Relaxed crystal structures

Ni2WAl (Pm-3m), relaxed in r2SCAN:
{"group": "Pm-3m", "cell": {"a": 5.842}, "sites": [["Ni", "8g", 0.262, 0.262, 0.262], ["W", "1a", 0, 0, 0], ["W", "3d", 0.5, 0, 0], ["Al", "1b", 0.5, 0.5, 0.5], ["Al", "3c", 0, 0.5, 0.5]]}

Ni2WAl (Fm-3m), relaxed in r2SCAN:
{"group": "Fm-3m", "cell": {"a": 5.863}, "sites": [["Ni", "8c", 0.25, 0.25, 0.25], ["W", "4a", 0, 0, 0], ["Al", "4b", 0.5, 0.5, 0.5]]}

Ni2ReAl (I4/mmm), no spin, relaxed in r2SCAN:
{"group": "I4/mmm", "cell": {"a": 3.787, "c": 6.855}, "sites": [["Al", "2a", 0, 0, 0], ["Re", "2b", 0, 0, 0.5], ["Ni", "4d", 0, 0.5, 0.25]]}

Ni2WAl (P-1), relaxed in r2SCAN:
{"group": "P-1", "cell": {"a": 2.704, "b": 4.274, "c": 86.955, "alpha": 88.62, "beta": 89.92, "gamma": 90.02}, "sites": [["W", "2i", 0.1647, 0.2462, 0.0077], ["W", "2i", 0.4946, 0.7387, 0.023], ["W", "2i", 0.8251, 0.2311, 0.0384], ["W", "2i", 0.1561, 0.7237, 0.0536], ["W", "2i", 0.4862, 0.2162, 0.0689], ["W", "2i", 0.8148, 0.7086, 0.0842], ["W", "2i", 0.1458, 0.201, 0.0996], ["W", "2i", 0.4716, 0.6935, 0.1151], ["W", "2i", 0.8058, 0.1862, 0.13], ["W", "2i", 0.0875, 0.6784, 0.1466], ["Ni", "2i", 0.4878, 0.1731, 0.1565], ["Al", "2i", 0.0034, 0.1873, 0.1786], ["Ni", "2i", 0.5235, 0.6761, 0.1743], ["Al", "2i", 0.0146, 0.7134, 0.2003], ["Ni", "2i", 0.5109, 0.2222, 0.2014], ["Ni", "2i", 0.0112, 0.3475, 0.2241], ["Ni", "2i", 0.5118, 0.8398, 0.2233], ["Al", "2i", 0.0109, -0.0224, 0.2459], ["Ni", "2i", 0.5107, 0.481, 0.2473], ["Al", "2i", 0.0096, 0.4954, 0.2704], ["Ni", "2i", 0.5096, -0.0057, 0.2693], ["Ni", "2i", 0.0087, 0.1307, 0.2928], ["Ni", "2i", 0.5087, 0.6308, 0.2928], ["Al", "2i", 0.0078, 0.7667, 0.3152], ["Ni", "2i", 0.5077, 0.2672, 0.3162], ["Al", "2i", 0.0067, 0.2847, 0.3395], ["Ni", "2i", 0.5068, 0.7841, 0.3385], ["Ni", "2i", 0.0058, 0.9208, 0.3619], ["Ni", "2i", 0.5058, 0.4206, 0.3619], ["Al", "2i", 0.0049, 0.5567, 0.3842], ["Ni", "2i", 0.5049, 0.0575, 0.3853], ["Al", "2i", 0.0038, 0.0743, 0.4085], ["Ni", "2i", 0.5039, 0.5735, 0.4075], ["Ni", "2i", 0.0029, 0.7104, 0.4309], ["Ni", "2i", 0.5029, 0.2104, 0.4309], ["Al", "2i", 0.002, 0.3464, 0.4533], ["Ni", "2i", 0.502, 0.8472, 0.4543], ["Al", "2i", 0.0009, 0.8639, 0.4776], ["Ni", "2i", 0.5009, 0.3632, 0.4766], ["Ni", "1g", 0, 0.5, 0.5], ["Ni", "1f", 0.5, 0, 0.5]]}

Ni2WAl (P-1), relaxed in r2SCAN:
{"group": "P-1", "cell": {"a": 5.338, "b": 5.029, "c": 44.137, "alpha": 90.82, "beta": 90.86, "gamma": 57.94}, "sites": [["W", "2i", 0.9582, 0.2512, 0.0151], ["W", "2i", 0.4582, 0.2512, 0.0152], ["W", "2i", 0.8756, 0.7536, 0.0455], ["W", "2i", 0.3761, 0.7536, 0.0455], ["W", "2i", 0.2909, 0.2562, 0.0762], ["W", "2i", 0.7912, 0.2557, 0.0762], ["W", "2i", 0.21, 0.7582, 0.1059], ["W", "2i", 0.7085, 0.7583, 0.1061], ["W", "2i", 0.6069, 0.2576, 0.1387], ["W", "2i", 0.1037, 0.2638, 0.1386], ["Ni", "2i", 0.5565, 0.7625, 0.1586], ["Ni", "2i", 0.0722, 0.7622, 0.1588], ["Ni", "2i", 0.3275, 0.763, 0.2046], ["Al", "2i", 0.8268, 0.7618, 0.2026], ["Ni", "2i", 0.8362, 0.2625, 0.1915], ["Ni", "2i", 0.3359, 0.2643, 0.1915], ["Al", "2i", 0.1027, 0.2341, 0.2418], ["Al", "2i", 0.5778, 0.284, 0.2416], ["Ni", "2i", 0.0754, 0.7567, 0.2499], ["Ni", "2i", 0.6048, 0.7569, 0.2499], ["Ni", "2i", 0.835, 0.7789, 0.2956], ["Al", "2i", 0.329, 0.7904, 0.2937], ["Ni", "2i", 0.8334, 0.273, 0.2901], ["Ni", "2i", 0.3424, 0.2729, 0.2901], ["Al", "2i", 0.5459, 0.3683, 0.3376], ["Al", "2i", 0.0385, 0.3829, 0.3368], ["Ni", "2i", 0.5329, 0.8835, 0.3405], ["Ni", "2i", 0.0443, 0.8834, 0.3405], ["Ni", "2i", 0.254, -0.0362, 0.3863], ["Al", "2i", 0.7513, -0.0305, 0.3858], ["Ni", "2i", 0.2521, 0.4606, 0.3841], ["Ni", "2i", 0.7586, 0.4608, 0.3841], ["Al", "2i", 0.9577, 0.5677, 0.4314], ["Al", "2i", 0.4526, 0.5774, 0.4301], ["Ni", "2i", 0.9513, 0.0779, 0.4318], ["Ni", "2i", 0.4541, 0.0778, 0.4318], ["Ni", "2i", 0.6586, 0.1771, 0.4773], ["Al", "2i", 0.1658, 0.1635, 0.4795], ["Ni", "2i", 0.6618, 0.6664, 0.4761], ["Ni", "2i", 0.1659, 0.6666, 0.4761]]}

Ni2WAl (P-1), relaxed in r2SCAN:
{"group": "P-1", "cell": {"a": 5.028, "b": 5.032, "c": 26.604, "alpha": 85.91, "beta": 88.51, "gamma": 63.7}, "sites": [["Ni", "2i", 0.012, 0.1556, 0.2189], ["Ni", "2i", 0.0288, 0.0888, 0.3845], ["Ni", "2i", 0.1641, 0.1515, 0.5379], ["Ni", "2i", 0.2083, 0.1004, 0.8366], ["Ni", "2i", 0.2385, 0.3061, 0.3126], ["Ni", "2i", 0.236, 0.8234, 0.3044], ["Ni", "2i", 0.2711, 0.1825, 0.6874], ["Ni", "2i", 0.2883, 0.4051, 0.1634], ["Ni", "2i", 0.3316, 0.3517, 0.462], ["Ni", "2i", 0.3357, 0.8519, 0.4611], ["Ni", "2i", 0.4617, 0.4204, 0.6157], ["Ni", "2i", 0.4755, 0.3573, 0.7811], ["W", "2i", 0.0454, 0.1953, 0.0259], ["W", "2i", 0.1321, 0.5914, 0.0757], ["W", "2i", 0.2419, 0.9624, 0.1304], ["W", "2i", 0.2588, 0.5384, 0.8697], ["W", "2i", 0.3682, 0.909, 0.9244], ["W", "2i", 0.4542, 0.3049, 0.9741], ["Al", "2i", 0.038, 0.6386, 0.2389], ["Al", "2i", 0.0481, 0.5969, 0.3851], ["Al", "2i", 0.1713, 0.6541, 0.5368], ["Al", "2i", 0.2603, 0.6719, 0.6956], ["Al", "2i", 0.4704, 0.9231, 0.6111], ["Al", "2i", 0.489, 0.8872, 0.7634]]}
